Relaxed structures: In3Se4

In In3Se4, one In atom in 12 (6-fold site) was replaced by Na, Hf or Ir. All runs used one cell of 28 atoms, in which the atoms and the lattice relaxed.

Na substituting for In (6-fold site) in In3Se4 (R-3m), 1 in 12, relaxed in r2SCAN+D3(BJ):
{"group": "R-3m", "cell": {"a": 7.971, "c": 38.122}, "sites": [["In", "6c", 0, 0, 0.4238], ["In", "9e", 0, 0.5, 0], ["In", "18h", 0.0008, 0.5004, 0.5734], ["Na", "3a", 0, 0, 0], ["Se", "6c", 0, 0, 0.1273], ["Se", "6c", 0, 0, 0.2911], ["Se", "18h", 0.0022, 0.5011, 0.1267], ["Se", "18h", 0.0087, 0.5043, 0.2899]]}

Na substituting for In (6-fold site) in In3Se4 (R-3m), 1 in 12, relaxed in rVV10:
{"group": "R-3m", "cell": {"a": 8.165, "c": 38.075}, "sites": [["In", "6c", 0, 0, 0.4256], ["In", "9e", 0, 0.5, 0], ["In", "18h", 0.0009, 0.5004, 0.5712], ["Na", "3a", 0, 0, 0], ["Se", "6c", 0, 0, 0.1305], ["Se", "6c", 0, 0, 0.29], ["Se", "18h", 0.0028, 0.5014, 0.1298], ["Se", "18h", 0.0081, 0.5041, 0.2888]]}

Na substituting for In (6-fold site) in In3Se4 (R-3m), 1 in 12, relaxed in HSE06+D3(BJ):
{"group": "R-3m", "cell": {"a": 7.887, "c": 37.118}, "sites": [["In", "6c", 0, 0, 0.4253], ["In", "9e", 0, 0.5, 0], ["In", "18h", 0.0009, 0.5005, 0.5722], ["Na", "3a", 0, 0, 0], ["Se", "6c", 0, 0, 0.1294], ["Se", "6c", 0, 0, 0.2904], ["Se", "18h", 0.0021, 0.501, 0.1289], ["Se", "18h", 0.0079, 0.5039, 0.2893]]}

Hf substituting for In (6-fold site) in In3Se4 (R-3m), 1 in 12, relaxed in r2SCAN+D3(BJ):
{"group": "R-3m", "cell": {"a": 8.06, "c": 38.408}, "sites": [["Hf", "3a", 0, 0, 0], ["In", "6c", 0, 0, 0.4379], ["In", "9e", 0, 0.5, 0], ["In", "18h", 0.0029, 0.5015, 0.5761], ["Se", "6c", 0, 0, 0.1258], ["Se", "6c", 0, 0, 0.2885], ["Se", "18h", 0.0123, 0.5061, 0.8727], ["Se", "18h", 0.0192, 0.5096, 0.7077]]}

Hf substituting for In (6-fold site) in In3Se4 (R-3m), 1 in 12, relaxed in rVV10:
{"group": "R-3m", "cell": {"a": 8.248, "c": 38.387}, "sites": [["Hf", "3a", 0, 0, 0], ["In", "6c", 0, 0, 0.4374], ["In", "9e", 0, 0.5, 0], ["In", "18h", 0.0016, 0.5008, 0.5733], ["Se", "6c", 0, 0, 0.1293], ["Se", "6c", 0, 0, 0.2873], ["Se", "18h", 0.0093, 0.5047, 0.8697], ["Se", "18h", 0.0227, 0.5113, 0.7085]]}

Hf substituting for In (6-fold site) in In3Se4 (R-3m), 1 in 12, relaxed in HSE06+D3(BJ):
{"group": "R-3m", "cell": {"a": 7.981, "c": 37.263}, "sites": [["Hf", "3a", 0, 0, 0], ["In", "6c", 0, 0, 0.4358], ["In", "9e", 0, 0.5, 0], ["In", "18h", 0.0013, 0.5006, 0.5742], ["Se", "6c", 0, 0, 0.1281], ["Se", "6c", 0, 0, 0.2872], ["Se", "18h", 0.0082, 0.5041, 0.8708], ["Se", "18h", 0.018, 0.509, 0.7088]]}

Ir substituting for In (6-fold site) in In3Se4 (R-3m), 1 in 12, relaxed in r2SCAN+D3(BJ):
{"group": "R-3m", "cell": {"a": 7.955, "c": 37.881}, "sites": [["In", "6c", 0, 0, 0.4273], ["In", "9e", 0, 0.5, 0], ["In", "18h", 0.0059, 0.5029, 0.5747], ["Ir", "3a", 0, 0, 0], ["Se", "6c", 0, 0, 0.1288], ["Se", "6c", 0, 0, 0.2907], ["Se", "18h", 0.0024, 0.5012, 0.8737], ["Se", "18h", 0.0348, 0.5174, 0.7056]]}

Ir substituting for In (6-fold site) in In3Se4 (R-3m), 1 in 12, relaxed in rVV10:
{"group": "R-3m", "cell": {"a": 8.17, "c": 37.89}, "sites": [["In", "6c", 0, 0, 0.4311], ["In", "9e", 0, 0.5, 0], ["In", "18h", 0.006, 0.503, 0.5727], ["Ir", "3a", 0, 0, 0], ["Se", "6c", 0, 0, 0.132], ["Se", "6c", 0, 0, 0.2893], ["Se", "18h", 0.0044, 0.5022, 0.8705], ["Se", "18h", 0.0389, 0.5195, 0.7063]]}

Ir substituting for In (6-fold site) in In3Se4 (R-3m), 1 in 12, relaxed in HSE06+D3(BJ):
{"group": "R-3m", "cell": {"a": 7.865, "c": 36.866}, "sites": [["In", "6c", 0, 0, 0.427], ["In", "9e", 0, 0.5, 0], ["In", "18h", 0.0054, 0.5027, 0.5731], ["Ir", "3a", 0, 0, 0], ["Se", "6c", 0, 0, 0.1311], ["Se", "6c", 0, 0, 0.29], ["Se", "18h", 0.0002, 0.5001, 0.8718], ["Se", "18h", 0.0339, 0.517, 0.7062]]}
